Relaxed structures from a DFT study of interstitial Al inside the layer in free-standing monolayer 2H-WSe2

They can include metastable forms and reference structures, such as a clean host or a free molecule. Learned potentials proposed many of the starting structures, and made any amorphous part.

A slab (AlSe72W36, charge -2, net moment 1 μB), relaxed in rev-vdW-DF2:
109
Lattice="19.8263 0 0 -9.9132 17.1701 0 0 0 19" pbc="T T F"
Se -1.643 5.024 7.703
Se -8.016 16.07 7.663
Se 4.735 16.075 7.703
Se 3.325 1.908 7.831
Se 6.63 1.906 7.818
Se 9.923 1.902 7.819
Se 13.237 1.879 7.824
Se 0.004 2.104 7.834
Se 11.592 4.75 7.824
Se 4.967 4.771 7.825
Se 8.276 4.765 7.82
Se 14.899 4.762 7.822
Se 1.658 4.851 7.811
Se 3.315 7.648 7.812
Se 6.617 7.622 7.819
Se 9.92 7.614 7.82
Se 13.223 7.619 7.819
Se -3.319 7.696 7.819
Se 0.015 7.722 7.81
Se -4.946 10.491 7.808
Se -1.656 10.517 7.805
Se 1.638 10.496 7.807
Se 4.943 10.468 7.812
Se 8.261 10.476 7.825
Se 11.573 10.469 7.818
Se -6.551 13.289 7.804
Se -3.29 13.342 7.812
Se -0.027 13.339 7.805
Se 3.229 13.289 7.81
Se 6.537 13.301 7.811
Se 9.918 13.33 7.832
Se 8.089 16.108 7.835
Se -4.874 16.192 7.804
Se -1.649 16.201 7.808
Se 1.584 16.188 7.818
Se 16.609 1.853 7.892
W 18.418 0.808 9.5
W 11.58 2.838 9.5
W 4.981 2.856 9.5
W 8.276 2.859 9.5
W 14.882 2.853 9.5
W 1.734 2.969 9.5
W -1.606 3.342 9.5
W 6.622 5.721 9.5
W 9.933 5.707 9.5
W 13.241 5.715 9.5
W -3.275 5.802 9.5
W -0.01 5.846 9.5
W 3.314 5.76 9.5
W -4.968 8.611 9.5
W -1.653 8.642 9.5
W 1.669 8.619 9.5
W 4.96 8.579 9.5
W 8.266 8.569 9.5
W 11.571 8.566 9.5
W -6.582 11.411 9.5
W -3.299 11.445 9.5
W -0.011 11.448 9.5
W 3.279 11.408 9.5
W 6.577 11.413 9.5
W 9.926 11.422 9.5
W -8.174 14.193 9.5
W 4.841 14.249 9.5
W 8.204 14.177 9.5
W -4.924 14.285 9.5
W -1.652 14.297 9.5
W 1.598 14.275 9.5
Al -9.235 16.782 9.5
W 6.211 16.883 9.5
W -6.469 17.145 9.5
W 3.245 17.096 9.5
W -3.264 17.157 9.5
W -0.032 17.16 9.5
Se 16.609 1.853 11.108
Se 3.325 1.908 11.169
Se 6.63 1.906 11.183
Se 9.922 1.902 11.181
Se 13.237 1.879 11.176
Se 0.004 2.104 11.166
Se 11.591 4.75 11.177
Se 4.967 4.771 11.175
Se 8.276 4.765 11.18
Se 14.899 4.762 11.179
Se 1.659 4.851 11.189
Se 3.315 7.648 11.188
Se 6.617 7.622 11.182
Se 9.92 7.614 11.18
Se 13.223 7.619 11.181
Se -3.319 7.696 11.182
Se 0.015 7.722 11.191
Se -4.946 10.491 11.193
Se -1.656 10.517 11.195
Se 1.638 10.496 11.193
Se 4.944 10.468 11.188
Se 8.261 10.476 11.175
Se 11.573 10.469 11.183
Se -6.551 13.289 11.196
Se -3.29 13.342 11.188
Se -0.027 13.339 11.195
Se 3.229 13.289 11.191
Se 6.537 13.301 11.189
Se 9.918 13.33 11.169
Se 8.089 16.107 11.166
Se -4.875 16.192 11.196
Se -1.65 16.201 11.192
Se 1.584 16.188 11.183
Se -1.643 5.024 11.298
Se -8.016 16.07 11.337
Se 4.735 16.075 11.297
